Relaxed crystal structures

InGe3C3N (Pm), relaxed in r2SCAN:
{"group": "Pm", "cell": {"a": 5.418, "b": 3.278, "c": 5.741, "beta": 90.22}, "sites": [["In", "1a", 0, 0, 0], ["Ge", "1a", 0.4949, 0, 0.6659], ["Ge", "1b", 0.5003, 0.5, 0.1767], ["Ge", "1b", 0.9887, 0.5, 0.5032], ["C", "1a", 0.4059, 0, 0.0053], ["C", "1a", 0.8592, 0, 0.6447], ["C", "1b", 0.3617, 0.5, 0.5022], ["N", "1b", 0.8541, 0.5, 0.1982]]}

GaGe3C3N (Pm), relaxed in r2SCAN:
{"group": "Pm", "cell": {"a": 5.283, "b": 3.218, "c": 5.572, "beta": 90.08}, "sites": [["Ga", "1a", 0, 0, 0], ["Ge", "1a", 0.4962, 0, 0.6681], ["Ge", "1b", 0.4986, 0.5, 0.1693], ["Ge", "1b", 0.9947, 0.5, 0.5027], ["C", "1a", 0.383, 0, 0.0044], ["C", "1a", 0.8683, 0, 0.6607], ["C", "1b", 0.3697, 0.5, 0.5], ["N", "1b", 0.8684, 0.5, 0.1762]]}

InSi3C3N (Pm), relaxed in r2SCAN:
{"group": "Pm", "cell": {"a": 5.209, "b": 3.147, "c": 5.537, "beta": 90.33}, "sites": [["In", "1a", 0, 0, 0], ["Si", "1a", 0.4907, 0, 0.6662], ["Si", "1b", 0.5014, 0.5, 0.1811], ["Si", "1b", 0.9806, 0.5, 0.503], ["C", "1a", 0.4172, 0, 0.0073], ["C", "1a", 0.8517, 0, 0.6375], ["C", "1b", 0.3539, 0.5, 0.5035], ["N", "1b", 0.8419, 0.5, 0.213]]}

AlSi3C3N (Pm), relaxed in r2SCAN:
{"group": "Pm", "cell": {"a": 5.028, "b": 3.081, "c": 5.346, "beta": 90.22}, "sites": [["Al", "1a", 0, 0, 0], ["Si", "1a", 0.5018, 0, 0.663], ["Si", "1b", 0.507, 0.5, 0.1669], ["Si", "1b", 0.9984, 0.5, 0.497], ["C", "1a", 0.399, 0, 0.0007], ["C", "1a", 0.8739, 0, 0.649], ["C", "1b", 0.3747, 0.5, 0.4951], ["N", "1b", 0.8716, 0.5, 0.1788]]}

AlGe3C3N (Pm), relaxed in r2SCAN:
{"group": "Pm", "cell": {"a": 5.253, "b": 3.204, "c": 5.552, "beta": 89.91}, "sites": [["Al", "1a", 0, 0, 0], ["Ge", "1a", 0.5032, 0, 0.6634], ["Ge", "1b", 0.504, 0.5, 0.162], ["Ge", "1b", 0.0024, 0.5, 0.498], ["C", "1a", 0.3838, 0, 0.9991], ["C", "1a", 0.8774, 0, 0.6584], ["C", "1b", 0.3788, 0.5, 0.4941], ["N", "1b", 0.8803, 0.5, 0.1635]]}

AlSi3C3N (Pm), relaxed in SCAN:
{"group": "Pm", "cell": {"a": 5.024, "b": 3.078, "c": 5.341, "beta": 90.22}, "sites": [["Al", "1a", 0, 0, 0], ["Si", "1a", 0.502, 0, 0.663], ["Si", "1b", 0.5071, 0.5, 0.1669], ["Si", "1b", 0.9985, 0.5, 0.4969], ["C", "1a", 0.3991, 0, 0.0007], ["C", "1a", 0.8741, 0, 0.649], ["C", "1b", 0.3748, 0.5, 0.495], ["N", "1b", 0.8718, 0.5, 0.1787]]}
